Relaxed surfaces of TiMg2SnAs4 (I-42m)

Miller indices refer to the conventional cell with roughly a = 5.9 Å, c = 11.9 Å. A slab's termination, or an adsorbate's site, needn't be the most stable one. Unless it was free, the lattice is the bulk crystal's, which may come from another functional.

A (001) slab (8 As, 4 Mg, 2 Sn and 2 Ti atoms), relaxed in RPBE:
16
Lattice="6.0449 0 0 0 6.0449 0 0 0 26.9375" pbc="T T F"
As 1.806 1.419 8.932
As 4.239 4.625 8.932
Mg 0 3.022 9.883
Sn 0 0 10.368
Ti 3.022 3.022 10.42
As 4.561 1.67 11.912
As 1.484 4.375 11.912
Mg 3.022 0 13.281
Mg 0 3.022 13.657
As 1.538 1.352 15.026
As 4.506 4.693 15.026
Ti 0 0 16.518
Sn 3.022 3.022 16.57
Mg 3.022 0 17.054
As 4.829 1.603 18.005
As 1.216 4.442 18.005

A (001) slab with H added as an adsorbate (8 As, 1 H, 4 Mg, 2 Sn and 2 Ti atoms), relaxed in RPBE with the first 11 atoms held:
17
Lattice="6.0449 0 0 0 6.0449 0 0 0 26.9375" pbc="T T F"
As 1.806 1.419 7.682
As 4.239 4.625 7.682
Mg 0 3.022 8.633
Sn 0 0 9.118
Ti 3.022 3.022 9.17
As 4.561 1.67 10.662
As 1.484 4.375 10.662
Mg 3.022 0 12.031
Mg 0 3.022 12.407
As 1.538 1.352 13.776
As 4.506 4.693 13.776
Ti 0.077 5.991 15.251
Sn 2.912 3.138 15.382
Mg 3.105 0.124 15.632
As 4.971 1.748 16.729
As 1.338 4.708 16.91
H 4.133 1.092 17.847

A (001) slab with H added as an adsorbate (8 As, 1 H, 4 Mg, 2 Sn and 2 Ti atoms), relaxed in RPBE with the first 11 atoms held:
17
Lattice="6.0449 0 0 0 6.0449 0 0 0 26.9375" pbc="T T F"
As 1.806 1.419 7.682
As 4.239 4.625 7.682
Mg 0 3.022 8.633
Sn 0 0 9.118
Ti 3.022 3.022 9.17
As 4.561 1.67 10.662
As 1.484 4.375 10.662
Mg 3.022 0 12.031
Mg 0 3.022 12.407
As 1.538 1.352 13.776
As 4.506 4.693 13.776
Ti 6.021 0.019 15.286
Sn 3.123 2.935 15.396
Mg 2.99 5.974 15.595
H 0.295 4.059 15.675
As 4.749 1.365 16.902
As 1.192 4.495 16.92

A (001) slab (12 As, 6 Mg, 3 Sn and 3 Ti atoms), relaxed in r2SCAN+rVV10:
24
Lattice="5.9138 0 0 0 5.9138 0 0 0 32.6744" pbc="T T F"
As 1.753 1.391 8.865
As 4.161 4.523 8.865
Mg 0 2.957 9.854
Sn 0 0 10.273
Ti 2.957 2.957 10.326
As 4.441 1.593 11.796
As 1.473 4.321 11.796
Mg 2.957 0 13.251
Mg 0 2.957 13.449
As 1.445 1.377 14.887
As 4.468 4.537 14.887
Ti 0 0 16.337
Sn 2.957 2.957 16.337
As 4.468 1.377 17.788
As 1.445 4.537 17.788
Mg 0 2.957 19.225
Mg 2.957 0 19.423
As 1.473 1.593 20.878
As 4.441 4.321 20.878
Ti 2.957 2.957 22.348
Sn 0 0 22.402
Mg 0 2.957 22.821
As 4.161 1.391 23.81
As 1.753 4.523 23.81

A (001) slab (12 As, 6 Mg, 3 Sn and 3 Ti atoms), relaxed in r2SCAN+rVV10 with the first 12 atoms held:
24
Lattice="5.9138 0 0 0 5.9138 0 0 0 31.1265" pbc="T T F"
As 4.501 1.413 11.794
As 1.413 4.501 11.794
Mg 2.957 0 13.341
Mg 0 2.957 13.341
As 1.544 1.544 14.889
As 4.37 4.37 14.889
Sn 0 0 16.337
Ti 2.957 2.957 16.337
As 4.37 1.544 17.785
As 1.544 4.37 17.785
Mg 2.957 0 19.333
Mg 0 2.957 19.333
Mg 2.957 0 7.432
Mg 0 2.957 7.432
As 1.396 1.396 8.837
As 4.518 4.518 8.837
Ti 0 0 10.377
Sn 2.957 2.957 10.359
As 1.406 1.406 20.881
As 4.508 4.508 20.881
Sn 2.957 2.957 22.341
Ti 0 0 22.35
As 4.488 1.426 23.833
As 1.426 4.488 23.833

A (114) slab (40 As, 20 Mg, 10 Sn and 10 Ti atoms), relaxed in r2SCAN+rVV10 with the first 24 atoms held:
80
Lattice="11.1055 0 0 4.807 15.4957 0 0 0 26.8896" pbc="T T F"
Ti 0.083 0.034 12.234
Sn 9.614 3.908 12.234
As 5.753 6.852 12.221
Ti 8.039 7.782 12.234
Sn 6.465 11.656 12.234
As 13.71 14.6 12.221
As 7.189 2.922 12.328
As 4.04 10.67 12.328
As 11.217 2.203 13.411
As 9.573 6.248 13.411
As 8.068 9.951 13.411
As 6.424 13.996 13.411
Mg 2.487 3.268 13.451
Mg 12.018 7.142 13.451
Mg 10.443 11.016 13.451
Mg 8.868 14.89 13.451
As 4.179 1.698 14.656
Ti 6.465 2.628 14.669
Sn 4.89 6.502 14.669
As 12.135 9.446 14.656
Ti 3.316 10.376 14.669
Sn 12.847 14.25 14.669
As 2.465 5.516 14.763
As 10.421 13.264 14.763
As 3.747 0.859 7.361
As 2.562 4.669 7.54
As 10.516 14.989 7.792
As 4.675 9.343 8.376
Ti 4.432 3.108 8.543
As 6.07 5.008 8.525
Sn 4.003 6.713 8.476
As 14.236 11.215 8.457
As 6.762 1.545 8.655
Mg 5.049 12.922 9.032
Mg 9.389 1.724 9.104
Mg 8.424 5.767 9.236
Sn 11.493 9.241 9.327
Mg 7.077 9.607 9.312
Ti 9.69 13.089 9.573
As 10.314 4.077 9.675
Ti 1.58 4.915 9.742
As 7.383 12.113 9.71
As 5.029 15.491 9.749
Sn 2.796 0.753 9.824
As 8.985 8.109 10.018
As 12.9 7.185 10.74
As 3.187 3.282 10.819
As 11.031 11.493 10.871
Mg 4.114 8.509 10.994
Mg 13.536 12.187 10.951
Mg 6.973 0.627 11.136
Mg 5.606 4.526 11.121
As 9.473 14.897 11.093
As 6.461 4.769 15.782
Mg 8.811 5.766 15.758
Mg 7.163 9.735 15.797
As 7.963 1.108 15.917
As 14.382 12.489 15.939
Mg 10.401 2.154 15.979
As 4.752 8.787 16.005
Mg 5.606 13.779 15.962
Mg 5.637 0.144 16.3
Mg 12.012 11.635 16.268
As 7.16 11.964 17.143
Sn 2.807 1.26 17.223
Ti 12.678 5.176 17.158
As 8.865 8.114 17.18
Sn 11.413 8.818 17.247
Ti 9.384 12.881 17.172
As 0.462 0.378 17.373
As 10.255 4.423 17.485
Mg 5.471 4.225 18.096
Mg 4.407 7.408 18.19
As 2.997 3.626 18.398
As 9.244 14.976 18.405
As 12.878 7.137 18.643
As 10.803 11.267 18.554
Ti 9.026 6.214 18.707
Sn 8.244 10.338 18.98
As 6.705 6.254 19.161

A (103) slab (32 As, 16 Mg, 8 Sn and 8 Ti atoms), relaxed in r2SCAN+rVV10 with the first 22 atoms held:
64
Lattice="11.1055 0 0 3.1492 11.4007 0 0 0 27.9402" pbc="T T F"
Mg 8.785 3.709 11.823
Mg 10.36 9.409 11.823
As 10.477 1.775 12.242
As 12.052 7.475 12.242
Ti 1.658 2.61 12.651
Ti 3.232 8.31 12.651
As 3.191 0.72 13.06
As 4.766 6.42 13.06
Mg 5.636 1.511 13.478
Mg 7.211 7.211 13.478
As 8.763 5.181 13.97
As 10.338 10.881 13.97
Sn 9.614 0.412 14.306
Sn 11.189 6.112 14.306
As 1.686 4.068 14.642
As 3.261 9.768 14.642
Mg 4.061 5.013 15.133
Mg 5.636 10.714 15.133
As 5.753 3.08 15.552
As 7.328 8.78 15.552
Ti 8.039 3.915 15.961
Ti 9.614 9.615 15.961
As 6.571 3.563 7.662
As 10.807 1.607 7.793
As 12.59 7.163 7.819
Sn 9.094 3.33 8.423
Sn 10.57 8.55 8.509
As 3.972 0.367 8.725
Mg 2.028 2.127 8.827
As 5.962 5.731 8.82
Mg 3.813 7.636 8.762
Ti 6.128 1.416 9.241
Ti 8.078 7.132 9.302
As 10.865 10.944 9.647
Mg 10.242 0.225 10.022
As 9.565 5.359 9.972
Mg 12.109 5.968 10.084
As 3.914 9.529 10.564
As 2.416 3.881 10.671
Sn 6.34 10.569 10.921
Sn 4.883 4.695 11.072
As 6.463 2.641 11.347
As 7.932 8.469 11.288
As 11.156 7.705 16.448
As 9.377 1.881 16.46
Mg 11.772 2.788 16.549
Mg 2.608 8.188 16.676
As 2.772 1.203 17.165
As 3.845 6.028 17.535
Sn 5.388 1.652 17.655
Sn 6.226 7.276 17.864
As 8.023 5.3 17.986
Mg 10.539 5.74 17.976
As 9.597 10.742 18.233
Ti 3.248 3.641 18.332
As 3.291 10.191 18.314
Mg 6.825 10.205 18.349
Mg 9.035 0.307 18.509
Ti 1.017 0.899 19.064
As 11.908 3.772 19.109
Mg 7.806 3.328 19.582
As 5.105 3.114 19.809
As 4.853 10.288 20.24
As 10.262 2.283 20.271

A (101) slab (24 As, 12 Mg, 6 Sn and 6 Ti atoms), relaxed in r2SCAN+rVV10 with the first 22 atoms held:
48
Lattice="7.3065 0 0 -2.5198 10.8158 0 0 0 30.6095" pbc="T T F"
As 6.1 2.079 11.91
As 1.187 7.487 11.91
Sn 4.913 4.293 12.653
Sn 0 9.701 12.653
As 2.476 3.683 13.397
As 4.87 9.091 13.397
Mg 6.173 0.502 13.979
Mg 1.26 5.909 13.979
As 3.707 0.048 14.678
As -1.206 5.455 14.678
Ti 2.52 2.118 15.305
Ti 4.913 7.526 15.305
As 0.189 1.605 15.931
As 2.582 7.013 15.931
Mg 6.173 3.735 16.631
Mg 1.26 9.143 16.631
As 3.707 3.138 17.213
As -1.206 8.546 17.213
Sn 2.52 5.352 17.956
Sn -2.393 10.76 17.956
As 0.083 4.742 18.7
As 2.476 10.15 18.7
As -0.052 7.656 8.04
Sn 2.557 7.489 8.171
As 5.973 2.93 8.373
Mg 3.71 4.378 8.888
Mg -1.098 9.75 9.075
As 3.627 9.776 9.137
As 0.774 4.164 9.271
Ti 5.135 1.102 9.908
Ti -0.161 6.33 10.045
As 2.719 0.596 10.553
As 4.711 6.002 10.649
Mg 1.27 2.62 11.34
Mg 3.579 8.282 11.329
Mg -1.356 6.799 19.225
Mg 3.669 1.571 19.347
As 3.488 6.644 20.024
Ti 1.503 8.109 20.042
As 1.242 0.828 20.125
Ti 0.035 3.027 20.576
As 5.023 3.229 20.964
Mg 5.055 9.479 21.228
As 2.413 10.047 21.171
As -0.404 7.675 21.544
Mg 3.037 4.717 21.693
As 0.944 3.737 22.699
Sn -1.212 5.223 22.697

A (110) slab (24 As, 12 Mg, 6 Sn and 6 Ti atoms), relaxed in r2SCAN+rVV10 with the first 24 atoms held:
48
Lattice="7.3065 0 0 -2.2668 13.7164 0 0 0 27.2451" pbc="T T F"
Sn 0 0 11.532
As 4.87 0.962 11.532
Ti 4.913 3.429 11.532
As 2.582 4.239 11.532
Sn 2.52 6.858 11.532
As 0.083 7.82 11.532
Ti 0.127 10.287 11.532
As 5.102 11.097 11.532
As 6.1 4.258 13.53
As 1.314 11.116 13.53
Mg 3.653 0 13.623
Mg 1.26 3.429 13.623
Mg -1.133 6.858 13.623
Mg 3.78 10.287 13.623
As 1.187 0.829 13.715
As 3.707 7.687 13.715
Ti 0 0 15.713
As 4.975 0.81 15.713
Sn 4.913 3.429 15.713
As 2.476 4.391 15.713
Ti 2.52 6.858 15.713
As 0.189 7.668 15.713
Sn 0.127 10.287 15.713
As 4.996 11.249 15.713
As 4.888 10.863 7.096
As 3.678 12.651 8.209
Sn -1.175 8.845 8.392
Ti -1.465 12.077 9.137
As 0.791 10.8 9.237
As 3.618 7.653 9.293
As 1.414 0.751 9.419
As 5.854 3.953 9.415
Mg 3.34 10.208 9.48
Mg 1.501 13.341 9.644
Mg 0.9 3.25 9.888
Mg 5.745 6.363 10.085
Mg 0.812 2.936 17.132
Mg 1.038 13.545 17.365
Mg 3.9 9.9 17.602
As 0.948 0.531 17.822
Mg 5.735 6.767 17.771
As 1.552 11.043 17.808
As 6.004 4.213 17.965
As 3.183 7.371 18.007
Ti 0.932 8.646 18.11
Sn 1.231 5.395 18.835
As -1.226 9.235 19.034
As -0.032 7.421 20.127

A (001) slab (24 As, 12 Mg, 6 Sn and 6 Ti atoms), relaxed in r2SCAN+rVV10:
48
Lattice="5.9138 0 0 0 11.8277 0 0 0 32.6744" pbc="T T F"
As 0.735 3.664 8.729
As 4.279 7.081 8.733
As 1.648 10.54 8.747
As 4.806 1.983 8.8
Mg 5.871 8.858 9.819
Ti 0.279 0.247 10.141
Ti 5.687 5.672 10.11
Mg 3.255 0.121 10.18
Sn 2.845 3.171 10.372
Sn 2.95 8.641 10.411
As 1.078 7.124 11.672
As 4.93 10.679 11.71
As 1.632 1.351 11.918
As 4.387 4.631 11.908
Mg 5.896 2.954 13.264
Mg 2.796 6.022 13.366
Mg 5.913 8.824 13.361
Mg 3.131 11.717 13.487
As 4.414 1.58 14.909
As 1.535 4.337 14.856
As 4.329 7.476 14.882
As 1.523 10.257 14.881
Ti 2.949 2.957 16.337
Sn 0.006 5.893 16.303
Ti 2.938 8.871 16.337
Sn 0.006 0.021 16.372
As 1.535 1.577 17.819
As 4.414 4.334 17.765
As 1.523 7.484 17.794
As 4.329 10.266 17.793
Mg 3.131 6.024 19.188
Mg 5.913 8.917 19.313
Mg 2.796 11.719 19.308
Mg 5.896 2.959 19.41
As 4.387 1.283 20.766
As 1.632 4.563 20.757
As 4.93 7.062 20.965
As 1.078 10.617 21.003
Sn 2.845 2.743 22.302
Sn 2.95 9.101 22.264
Ti 0.279 5.667 22.533
Mg 3.255 5.793 22.494
Ti 5.687 0.242 22.565
Mg 5.871 8.884 22.856
As 0.735 2.25 23.945
As 4.806 3.931 23.875
As 1.648 7.201 23.927
As 4.279 10.661 23.942
